Relaxed surfaces of Th3IrTe2 (C2/m)

Miller indices refer to the conventional cell with roughly a = 7.6 Å, b = 13.1 Å, c = 7.9 Å, beta = 108.8°. A slab's termination, or an adsorbate's site, needn't be the most stable one. Unless it was free, the lattice is the bulk crystal's, which may come from another functional.

A (001) slab (2 Ir, 4 Te and 6 Th atoms), relaxed in RPBE with the first 6 atoms held:
12
Lattice="7.6286 0 0 -3.7954 6.6175 0 0 0 20.9546" pbc="T T F"
Te 0 0 9.386
Ir 3.832 2.199 9.386
Ir 0.001 4.418 9.386
Th 2.425 4.186 10.939
Th 2.816 0.003 10.961
Th -1.398 2.444 10.961
Th 1.428 2.465 7.919
Th 5.242 4.149 7.912
Th 0.991 6.611 7.912
Te 5.297 0.002 12.81
Te 1.185 2.046 12.808
Te -2.633 4.596 12.81

A (001) slab (2 Ir, 4 Te and 6 Th atoms), relaxed in RPBE with the first 6 atoms held:
12
Lattice="7.6286 0 0 -3.7954 6.6175 0 0 0 20.9546" pbc="T T F"
Th 1.428 2.465 6.669
Th 5.242 4.149 6.662
Th 0.991 6.611 6.662
Te 0 0 8.136
Ir 3.832 2.199 8.136
Ir 0.001 4.418 8.136
Th 2.806 0.001 9.924
Th -1.396 2.435 9.924
Th 2.423 4.183 9.922
Te 5.287 0.001 11.759
Te 1.181 2.038 11.761
Te -2.629 4.587 11.759

A (001) slab (2 Ir, 4 Te and 6 Th atoms), relaxed in RPBE with the first 6 atoms held:
12
Lattice="7.6286 0 0 -3.7954 6.6175 0 0 0 20.9546" pbc="T T F"
Te 5.297 0.002 6.895
Te 1.185 2.046 6.897
Te -2.633 4.596 6.895
Th 2.816 0.003 8.743
Th -1.398 2.444 8.743
Th 2.425 4.186 8.766
Ir 3.823 2.209 10.554
Ir 0.014 4.415 10.554
Te 0.005 0.009 10.715
Th 4.707 0.003 11.976
Th 1.471 2.54 11.981
Th -2.34 4.085 11.976

A (001) slab with H added as an adsorbate (1 H, 2 Ir, 4 Te and 6 Th atoms), relaxed in RPBE with the first 6 atoms held:
13
Lattice="7.6286 0 0 -3.7954 6.6175 0 0 0 20.9546" pbc="T T F"
Te 5.297 0.002 6.895
Te 1.185 2.046 6.897
Te -2.633 4.596 6.895
Th 2.816 0.003 8.743
Th -1.398 2.444 8.743
Th 2.425 4.186 8.766
Ir 3.847 2.24 10.549
Ir 0.039 4.381 10.547
Te 7.561 0.007 10.631
Th 1.522 2.383 11.978
Th -2.286 4.237 11.976
Th 0.788 6.616 12.011
H 2.372 0 12.825
